Relaxed structures from a DFT study of an adlayer of NH3 on Cu(111)

They can include metastable forms and reference structures, such as a clean host or a free molecule. Learned potentials proposed many of the starting structures, and made any amorphous part.

A slab (Cu64H12N4), relaxed in rev-vdW-DF2 with the first 32 atoms held:
80
Lattice="10.2041 0 0 -5.102 8.837 0 0 0 22.5" pbc="T T F"
Cu 1.276 0.736 6
Cu 3.826 0.736 6
Cu 6.378 0.736 6
Cu 8.929 0.736 6
Cu 0 2.946 6
Cu 2.551 2.946 6
Cu 5.102 2.946 6
Cu 7.653 2.946 6
Cu -1.276 5.155 6
Cu 1.275 5.155 6
Cu 3.826 5.155 6
Cu 6.378 5.155 6
Cu -2.551 7.364 6
Cu 0 7.364 6
Cu 2.551 7.364 6
Cu 5.102 7.364 6
Cu 0 0 8.083
Cu 2.551 0 8.083
Cu 5.102 0 8.083
Cu 7.653 0 8.083
Cu -1.276 2.209 8.083
Cu 1.275 2.209 8.083
Cu 3.826 2.209 8.083
Cu 6.378 2.209 8.083
Cu -2.551 4.418 8.083
Cu 0 4.418 8.083
Cu 2.551 4.418 8.083
Cu 5.102 4.418 8.083
Cu -3.827 6.628 8.083
Cu -1.276 6.628 8.083
Cu 1.276 6.628 8.083
Cu 3.826 6.628 8.083
Cu 7.621 1.489 10.123
Cu -2.602 5.899 10.149
Cu -0.031 5.915 10.107
Cu -3.858 8.116 10.124
Cu 1.239 8.122 10.132
Cu 3.797 8.113 10.127
Cu -0.035 1.508 10.166
Cu 2.539 1.48 10.165
Cu 5.055 1.485 10.166
Cu -1.294 3.69 10.164
Cu 1.227 3.69 10.16
Cu 3.794 3.724 10.166
Cu 6.345 3.723 10.157
Cu 2.539 5.905 10.159
Cu 5.069 5.892 10.223
Cu -1.303 8.138 10.163
Cu 1.231 0.738 12.177
Cu 8.873 0.74 12.191
Cu 6.359 0.761 12.196
Cu 7.602 2.94 12.161
Cu 2.512 2.967 12.164
Cu 5.068 2.969 12.177
Cu -1.288 5.202 12.15
Cu 1.21 5.191 12.155
Cu -2.594 7.394 12.157
Cu -0.022 7.367 12.187
Cu 2.499 7.419 12.179
Cu 5.062 7.429 12.188
Cu 3.795 0.757 12.345
Cu -0.041 2.961 12.334
Cu 3.762 5.187 12.344
Cu 6.365 5.175 12.334
N 3.887 0.625 14.481
N -0.129 2.857 14.474
N 6.656 5.235 14.478
N 3.446 5.402 14.488
H -2.542 5.403 14.597
H 2.425 5.363 14.592
H 4.688 0.039 14.741
H 3.031 0.196 14.846
H -0.966 2.332 14.75
H 0.695 2.369 14.841
H 3.747 6.329 14.813
H 4.008 1.552 14.901
H -0.168 3.796 14.883
H 6.418 4.347 14.932
H 6.158 6.006 14.934
H 3.858 4.676 15.083

A slab (Cu64H15N5), relaxed in rev-vdW-DF2 with the first 32 atoms held:
84
Lattice="10.2041 0 0 -5.102 8.837 0 0 0 22.5" pbc="T T F"
Cu 1.276 0.736 6
Cu 3.826 0.736 6
Cu 6.378 0.736 6
Cu 8.929 0.736 6
Cu 0 2.946 6
Cu 2.551 2.946 6
Cu 5.102 2.946 6
Cu 7.653 2.946 6
Cu -1.276 5.155 6
Cu 1.275 5.155 6
Cu 3.826 5.155 6
Cu 6.378 5.155 6
Cu -2.551 7.364 6
Cu 0 7.364 6
Cu 2.551 7.364 6
Cu 5.102 7.364 6
Cu 0 0 8.083
Cu 2.551 0 8.083
Cu 5.102 0 8.083
Cu 7.653 0 8.083
Cu -1.276 2.209 8.083
Cu 1.275 2.209 8.083
Cu 3.826 2.209 8.083
Cu 6.378 2.209 8.083
Cu -2.551 4.418 8.083
Cu 0 4.418 8.083
Cu 2.551 4.418 8.083
Cu 5.102 4.418 8.083
Cu -3.827 6.628 8.083
Cu -1.276 6.628 8.083
Cu 1.276 6.628 8.083
Cu 3.826 6.628 8.083
Cu -0.033 1.517 10.146
Cu -2.603 5.896 10.144
Cu -0.03 5.916 10.104
Cu 2.541 5.899 10.143
Cu -3.859 8.117 10.118
Cu 3.799 8.115 10.117
Cu 2.54 1.482 10.155
Cu 5.069 1.472 10.211
Cu 7.601 1.481 10.153
Cu -1.292 3.692 10.157
Cu 1.229 3.693 10.156
Cu 3.798 3.719 10.159
Cu 6.343 3.72 10.159
Cu 5.07 5.892 10.223
Cu -1.303 8.138 10.159
Cu 1.238 8.138 10.158
Cu -1.291 5.204 12.15
Cu 1.216 5.202 12.148
Cu -2.602 7.39 12.143
Cu 2.524 7.392 12.141
Cu 1.216 0.746 12.158
Cu 8.909 0.749 12.158
Cu 2.513 2.973 12.153
Cu 5.063 2.978 12.184
Cu 7.615 2.964 12.153
Cu -0.038 7.359 12.182
Cu 5.064 7.429 12.193
Cu 3.766 0.757 12.337
Cu 6.355 0.753 12.338
Cu -0.037 2.97 12.332
Cu 3.768 5.182 12.341
Cu 6.364 5.175 12.338
N 3.472 0.586 14.487
N 6.648 0.576 14.493
N -0.029 3.069 14.489
N 3.467 5.349 14.494
N 6.646 5.323 14.488
H 2.455 0.498 14.597
H 7.668 0.491 14.586
H -2.541 5.379 14.614
H 2.446 5.415 14.591
H -0.067 4.057 14.765
H -0.836 2.581 14.892
H 0.827 2.655 14.876
H 3.868 6.213 14.879
H 6.243 6.19 14.861
H -1.208 8.565 14.862
H 1.132 8.558 14.882
H 3.792 1.395 15.033
H 6.34 1.389 15.039
H 3.791 4.543 15.041
H 6.296 4.52 15.024

A slab (Cu64H15N5), relaxed in rev-vdW-DF2 with the first 32 atoms held:
84
Lattice="10.2041 0 0 -5.102 8.837 0 0 0 22.5" pbc="T T F"
Cu 1.276 0.736 6
Cu 3.826 0.736 6
Cu 6.378 0.736 6
Cu 8.929 0.736 6
Cu 0 2.946 6
Cu 2.551 2.946 6
Cu 5.102 2.946 6
Cu 7.653 2.946 6
Cu -1.276 5.155 6
Cu 1.275 5.155 6
Cu 3.826 5.155 6
Cu 6.378 5.155 6
Cu -2.551 7.364 6
Cu 0 7.364 6
Cu 2.551 7.364 6
Cu 5.102 7.364 6
Cu 0 0 8.083
Cu 2.551 0 8.083
Cu 5.102 0 8.083
Cu 7.653 0 8.083
Cu -1.276 2.209 8.083
Cu 1.275 2.209 8.083
Cu 3.826 2.209 8.083
Cu 6.378 2.209 8.083
Cu -2.551 4.418 8.083
Cu 0 4.418 8.083
Cu 2.551 4.418 8.083
Cu 5.102 4.418 8.083
Cu -3.827 6.628 8.083
Cu -1.276 6.628 8.083
Cu 1.276 6.628 8.083
Cu 3.826 6.628 8.083
Cu -0.031 1.515 10.144
Cu 6.348 3.696 10.108
Cu -2.584 5.928 10.146
Cu -0.03 5.916 10.119
Cu 3.795 8.118 10.114
Cu 2.538 1.483 10.153
Cu 5.071 1.468 10.202
Cu 7.603 1.481 10.161
Cu -1.294 3.69 10.152
Cu 1.22 3.697 10.157
Cu 3.797 3.718 10.153
Cu 2.535 5.895 10.153
Cu 5.054 5.904 10.167
Cu -3.838 8.108 10.155
Cu -1.328 8.131 10.219
Cu 1.237 8.136 10.154
Cu 2.505 2.993 12.139
Cu 8.916 0.744 12.151
Cu 1.221 0.759 12.16
Cu 5.081 2.993 12.164
Cu 7.599 2.987 12.164
Cu 6.346 5.148 12.152
Cu -1.301 5.181 12.151
Cu 1.226 5.199 12.178
Cu -0.017 7.361 12.183
Cu 2.525 7.384 12.152
Cu 5.051 7.409 12.169
Cu 3.779 0.773 12.325
Cu 6.366 0.755 12.333
Cu -0.04 2.968 12.337
Cu 3.791 5.181 12.348
Cu -2.608 7.365 12.333
N 6.689 0.613 14.481
N 3.588 1.142 14.506
N -0.218 3.041 14.489
N 3.808 5.344 14.501
N -2.664 7.03 14.482
H 7.697 0.423 14.559
H 4.036 2.057 14.638
H -3.027 6.073 14.58
H 2.581 1.274 14.654
H -1.168 3.364 14.71
H 3.926 6.336 14.742
H -0.078 2.117 14.913
H 0.45 3.706 14.894
H 4.584 4.811 14.909
H 2.924 5.017 14.904
H -1.722 7.044 14.889
H 1.092 8.651 14.896
H 6.483 1.468 15.01
H -3.282 7.663 15.003
H 3.943 0.498 15.224

A slab (Cu64H15N5), relaxed in rev-vdW-DF2 with the first 32 atoms held:
84
Lattice="10.2041 0 0 -5.102 8.837 0 0 0 22.5" pbc="T T F"
Cu 1.276 0.736 6
Cu 3.826 0.736 6
Cu 6.378 0.736 6
Cu 8.929 0.736 6
Cu 0 2.946 6
Cu 2.551 2.946 6
Cu 5.102 2.946 6
Cu 7.653 2.946 6
Cu -1.276 5.155 6
Cu 1.275 5.155 6
Cu 3.826 5.155 6
Cu 6.378 5.155 6
Cu -2.551 7.364 6
Cu 0 7.364 6
Cu 2.551 7.364 6
Cu 5.102 7.364 6
Cu 0 0 8.083
Cu 2.551 0 8.083
Cu 5.102 0 8.083
Cu 7.653 0 8.083
Cu -1.276 2.209 8.083
Cu 1.275 2.209 8.083
Cu 3.826 2.209 8.083
Cu 6.378 2.209 8.083
Cu -2.551 4.418 8.083
Cu 0 4.418 8.083
Cu 2.551 4.418 8.083
Cu 5.102 4.418 8.083
Cu -3.827 6.628 8.083
Cu -1.276 6.628 8.083
Cu 1.276 6.628 8.083
Cu 3.826 6.628 8.083
Cu -1.282 3.688 10.139
Cu 3.773 3.692 10.145
Cu 6.345 3.705 10.103
Cu -2.587 5.913 10.122
Cu 2.519 5.912 10.122
Cu -0.032 1.51 10.163
Cu 2.519 1.511 10.153
Cu 5.083 1.481 10.162
Cu 7.606 1.478 10.151
Cu 1.244 3.68 10.209
Cu -0.03 5.924 10.154
Cu 5.075 5.928 10.163
Cu -3.88 8.117 10.152
Cu -1.293 8.109 10.15
Cu 1.22 8.13 10.212
Cu 3.81 8.104 10.16
Cu 5.087 3.001 12.14
Cu 7.598 2.989 12.137
Cu -1.344 5.174 12.141
Cu 3.774 0.748 12.158
Cu 1.247 0.753 12.176
Cu 8.892 0.752 12.155
Cu 1.252 5.195 12.166
Cu 3.786 5.186 12.158
Cu 6.354 5.155 12.194
Cu -2.603 7.38 12.156
Cu 2.517 7.367 12.184
Cu 6.342 0.772 12.329
Cu -0.054 2.973 12.333
Cu 2.541 2.963 12.333
Cu -0.056 7.368 12.338
Cu 5.065 7.384 12.349
N 6.422 1.035 14.491
N -0.349 3.026 14.502
N 2.846 3.068 14.482
N -0.312 7.13 14.493
N 5.154 7.22 14.49
H 6.666 2.026 14.609
H 3.866 3.085 14.6
H -1.332 3.309 14.599
H -0.841 6.253 14.576
H 5.697 6.38 14.725
H 7.161 0.467 14.921
H -0.241 2.092 14.915
H 2.482 3.943 14.876
H 4.215 7.125 14.891
H -0.89 7.869 14.911
H -4.584 8.037 14.899
H 5.541 0.871 14.991
H 2.471 2.265 15.001
H 0.219 3.695 15.035
H 0.565 7.032 15.019

A slab (Cu64H15N5), relaxed in rev-vdW-DF2 with the first 32 atoms held:
84
Lattice="10.2041 0 0 -5.102 8.837 0 0 0 22.5" pbc="T T F"
Cu 1.276 0.736 6
Cu 3.826 0.736 6
Cu 6.378 0.736 6
Cu 8.929 0.736 6
Cu 0 2.946 6
Cu 2.551 2.946 6
Cu 5.102 2.946 6
Cu 7.653 2.946 6
Cu -1.276 5.155 6
Cu 1.275 5.155 6
Cu 3.826 5.155 6
Cu 6.378 5.155 6
Cu -2.551 7.364 6
Cu 0 7.364 6
Cu 2.551 7.364 6
Cu 5.102 7.364 6
Cu 0 0 8.083
Cu 2.551 0 8.083
Cu 5.102 0 8.083
Cu 7.653 0 8.083
Cu -1.276 2.209 8.083
Cu 1.275 2.209 8.083
Cu 3.826 2.209 8.083
Cu 6.378 2.209 8.083
Cu -2.551 4.418 8.083
Cu 0 4.418 8.083
Cu 2.551 4.418 8.083
Cu 5.102 4.418 8.083
Cu -3.827 6.628 8.083
Cu -1.276 6.628 8.083
Cu 1.276 6.628 8.083
Cu 3.826 6.628 8.083
Cu 2.521 1.497 10.113
Cu 1.248 3.704 10.126
Cu 6.347 3.698 10.125
Cu -3.855 8.118 10.121
Cu -1.308 8.119 10.136
Cu -0.052 1.48 10.158
Cu 5.086 1.483 10.16
Cu 7.622 1.465 10.216
Cu -1.311 3.72 10.164
Cu 3.79 3.721 10.16
Cu -2.565 5.904 10.171
Cu -0.051 5.9 10.163
Cu 2.534 5.905 10.154
Cu 5.052 5.902 10.15
Cu 1.24 8.14 10.159
Cu 3.794 8.137 10.169
Cu -0.015 2.972 12.15
Cu 1.271 0.759 12.173
Cu 3.753 0.761 12.176
Cu 2.504 2.952 12.185
Cu 5.06 2.981 12.162
Cu 7.597 2.985 12.168
Cu 1.237 5.174 12.174
Cu 6.336 5.174 12.167
Cu -2.598 7.406 12.203
Cu -0.051 7.385 12.171
Cu 2.499 7.387 12.166
Cu 5.095 7.383 12.155
Cu 6.31 0.759 12.35
Cu 3.783 5.184 12.336
Cu 8.916 0.765 12.356
Cu -1.311 5.171 12.375
N 9.256 0.692 14.494
N 5.982 0.846 14.494
N -1.418 5.179 14.502
N 3.817 5.213 14.482
H -0.066 0.171 14.563
H 4.978 1.039 14.588
H 1.196 3.21 14.566
H -2.402 5.068 14.763
H 4.693 5.645 14.794
H 3.027 5.761 14.838
H -1.098 6.091 14.841
H -0.801 1.611 14.933
H 3.761 4.259 14.853
H 8.548 0.169 15.019
H 6.497 1.606 14.951
H -0.864 4.435 14.95
H 1.073 8.793 14.967
N 0.865 3.163 15.547
H 1.313 2.334 15.952
H 1.266 3.971 16.035

A slab (Cu64H18N6), relaxed in rev-vdW-DF2 with the first 32 atoms held:
88
Lattice="10.2041 0 0 -5.102 8.837 0 0 0 22.5" pbc="T T F"
Cu 1.276 0.736 6
Cu 3.826 0.736 6
Cu 6.378 0.736 6
Cu 8.929 0.736 6
Cu 0 2.946 6
Cu 2.551 2.946 6
Cu 5.102 2.946 6
Cu 7.653 2.946 6
Cu -1.276 5.155 6
Cu 1.275 5.155 6
Cu 3.826 5.155 6
Cu 6.378 5.155 6
Cu -2.551 7.364 6
Cu 0 7.364 6
Cu 2.551 7.364 6
Cu 5.102 7.364 6
Cu 0 0 8.083
Cu 2.551 0 8.083
Cu 5.102 0 8.083
Cu 7.653 0 8.083
Cu -1.276 2.209 8.083
Cu 1.275 2.209 8.083
Cu 3.826 2.209 8.083
Cu 6.378 2.209 8.083
Cu -2.551 4.418 8.083
Cu 0 4.418 8.083
Cu 2.551 4.418 8.083
Cu 5.102 4.418 8.083
Cu -3.827 6.628 8.083
Cu -1.276 6.628 8.083
Cu 1.276 6.628 8.083
Cu 3.826 6.628 8.083
Cu -0.028 1.514 10.148
Cu 2.526 1.511 10.144
Cu 5.087 1.477 10.15
Cu 7.6 1.48 10.133
Cu -1.281 3.689 10.134
Cu 3.777 3.697 10.147
Cu 6.345 3.728 10.133
Cu -2.604 5.905 10.149
Cu -0.024 5.924 10.146
Cu 2.523 5.911 10.115
Cu -3.88 8.116 10.146
Cu -1.292 8.104 10.145
Cu 3.806 8.105 10.147
Cu 1.248 3.683 10.207
Cu 5.086 5.925 10.208
Cu 1.223 8.128 10.207
Cu 8.889 0.777 12.121
Cu 5.079 2.969 12.122
Cu 7.614 2.968 12.126
Cu -1.323 5.173 12.12
Cu 3.784 0.742 12.151
Cu 1.252 0.767 12.152
Cu 1.256 5.196 12.171
Cu 3.764 5.183 12.171
Cu -2.605 7.4 12.153
Cu 2.519 7.362 12.171
Cu 6.342 0.769 12.328
Cu -0.05 2.971 12.332
Cu 2.543 2.963 12.333
Cu 6.351 5.172 12.332
Cu -0.055 7.368 12.333
Cu 5.051 7.413 12.335
N 6.593 0.789 14.511
H 3.895 2.652 14.528
N 2.882 2.821 14.506
N -0.178 3.188 14.512
N 6.237 4.96 14.512
H -0.994 6.354 14.534
N -0.333 7.14 14.508
N 4.993 7.778 14.51
H 4.627 8.739 14.527
H 7.295 1.52 14.676
H -1.158 3.42 14.708
H 6.523 3.993 14.705
H 0.395 3.983 14.823
H 5.256 5.056 14.804
H 1.894 8.735 14.827
H 2.425 2.013 14.948
H -4.28 7.798 14.943
H 0.502 6.869 15.044
H -0.791 7.941 14.959
H 5.769 1.002 15.088
H 0.07 2.361 15.07
H 2.692 3.672 15.052
H 6.817 5.585 15.086
H 4.361 7.189 15.068

A slab (Cu64H18N6), relaxed in rev-vdW-DF2 with the first 32 atoms held:
88
Lattice="10.2041 0 0 -5.102 8.837 0 0 0 22.5" pbc="T T F"
Cu 1.276 0.736 6
Cu 3.826 0.736 6
Cu 6.378 0.736 6
Cu 8.929 0.736 6
Cu 0 2.946 6
Cu 2.551 2.946 6
Cu 5.102 2.946 6
Cu 7.653 2.946 6
Cu -1.276 5.155 6
Cu 1.275 5.155 6
Cu 3.826 5.155 6
Cu 6.378 5.155 6
Cu -2.551 7.364 6
Cu 0 7.364 6
Cu 2.551 7.364 6
Cu 5.102 7.364 6
Cu 0 0 8.083
Cu 2.551 0 8.083
Cu 5.102 0 8.083
Cu 7.653 0 8.083
Cu -1.276 2.209 8.083
Cu 1.275 2.209 8.083
Cu 3.826 2.209 8.083
Cu 6.378 2.209 8.083
Cu -2.551 4.418 8.083
Cu 0 4.418 8.083
Cu 2.551 4.418 8.083
Cu 5.102 4.418 8.083
Cu -3.827 6.628 8.083
Cu -1.276 6.628 8.083
Cu 1.276 6.628 8.083
Cu 3.826 6.628 8.083
Cu -0.054 1.488 10.146
Cu 2.534 1.475 10.146
Cu 7.632 1.476 10.147
Cu -1.304 3.722 10.149
Cu 1.25 3.719 10.144
Cu 6.324 3.688 10.133
Cu -2.557 5.897 10.133
Cu 2.501 5.905 10.146
Cu 5.069 5.937 10.133
Cu -3.88 8.114 10.149
Cu -1.3 8.133 10.145
Cu 1.247 8.12 10.115
Cu 5.048 1.499 10.206
Cu 3.811 3.685 10.15
Cu -0.028 5.891 10.207
Cu 3.81 8.134 10.207
Cu 7.612 2.985 12.122
Cu 3.802 5.177 12.122
Cu 6.337 5.175 12.126
Cu -2.599 7.381 12.119
Cu 6.344 0.733 12.171
Cu 1.22 0.771 12.153
Cu 2.507 2.95 12.152
Cu -0.025 2.975 12.152
Cu -0.021 7.404 12.171
Cu 2.488 7.391 12.17
Cu 3.771 0.738 12.333
Cu 8.876 0.784 12.336
Cu 5.066 2.976 12.328
Cu -1.326 5.178 12.332
Cu 1.266 5.171 12.333
Cu 5.076 7.38 12.333
N 3.482 0.504 14.512
N 8.808 1.144 14.511
H 8.442 2.104 14.527
N 5.299 2.989 14.51
H 2.603 4.885 14.547
N 1.59 5.046 14.504
N -1.473 5.396 14.513
N 4.956 7.165 14.515
H -2.275 8.549 14.523
H 5.995 3.72 14.696
H -2.457 5.627 14.688
H 5.235 6.196 14.705
H 5.696 2.096 14.826
H -0.908 6.193 14.834
H 3.975 7.266 14.802
H 1.129 4.242 14.948
H -0.468 1.163 14.951
H 3.009 1.298 14.962
H 1.386 5.903 15.034
H 4.31 0.236 15.06
H 8.172 0.553 15.063
H 4.463 3.196 15.071
H -1.235 4.572 15.079
H 5.537 7.785 15.094

A slab (Cu64H18N6), relaxed in rev-vdW-DF2 with the first 32 atoms held:
88
Lattice="10.2041 0 0 -5.102 8.837 0 0 0 22.5" pbc="T T F"
Cu 1.276 0.736 6
Cu 3.826 0.736 6
Cu 6.378 0.736 6
Cu 8.929 0.736 6
Cu 0 2.946 6
Cu 2.551 2.946 6
Cu 5.102 2.946 6
Cu 7.653 2.946 6
Cu -1.276 5.155 6
Cu 1.275 5.155 6
Cu 3.826 5.155 6
Cu 6.378 5.155 6
Cu -2.551 7.364 6
Cu 0 7.364 6
Cu 2.551 7.364 6
Cu 5.102 7.364 6
Cu 0 0 8.083
Cu 2.551 0 8.083
Cu 5.102 0 8.083
Cu 7.653 0 8.083
Cu -1.276 2.209 8.083
Cu 1.275 2.209 8.083
Cu 3.826 2.209 8.083
Cu 6.378 2.209 8.083
Cu -2.551 4.418 8.083
Cu 0 4.418 8.083
Cu 2.551 4.418 8.083
Cu 5.102 4.418 8.083
Cu -3.827 6.628 8.083
Cu -1.276 6.628 8.083
Cu 1.276 6.628 8.083
Cu 3.826 6.628 8.083
Cu -0.054 1.488 10.145
Cu 2.534 1.475 10.145
Cu 7.633 1.476 10.148
Cu -1.304 3.722 10.149
Cu 1.25 3.719 10.143
Cu 3.812 3.685 10.15
Cu 6.324 3.687 10.133
Cu -2.557 5.897 10.134
Cu 2.5 5.905 10.147
Cu 5.068 5.936 10.133
Cu -3.881 8.113 10.149
Cu -1.3 8.133 10.146
Cu 1.247 8.119 10.115
Cu 5.049 1.499 10.207
Cu -0.028 5.891 10.208
Cu 3.81 8.133 10.208
Cu 2.509 2.949 12.149
Cu 7.615 2.984 12.123
Cu 3.801 5.174 12.122
Cu 6.337 5.175 12.125
Cu -2.6 7.383 12.119
Cu 6.346 0.732 12.171
Cu 1.22 0.77 12.151
Cu -0.025 2.975 12.151
Cu -0.02 7.405 12.172
Cu 2.488 7.389 12.172
Cu 3.772 0.738 12.334
Cu 8.876 0.783 12.336
Cu 5.067 2.977 12.33
Cu -1.327 5.178 12.334
Cu 1.265 5.171 12.334
Cu 5.076 7.378 12.334
N 3.468 0.533 14.51
N 8.843 1.13 14.505
H 8.516 2.103 14.547
N 5.349 2.975 14.517
H 2.592 4.802 14.544
N 1.585 5 14.507
N -1.467 5.438 14.514
N 4.934 7.124 14.522
H -2.319 8.605 14.534
H 6.082 3.677 14.672
H -2.442 5.711 14.684
H 5.186 6.14 14.674
H 5.726 2.065 14.811
H -0.871 6.222 14.806
H 3.951 7.235 14.8
H -0.425 1.103 14.927
H 3.025 1.354 14.942
H 1.098 4.198 14.928
H 4.284 0.245 15.065
H 8.195 0.553 15.056
H 4.548 3.211 15.117
H -1.258 4.622 15.104
H 1.409 5.846 15.064
H 5.522 7.703 15.136
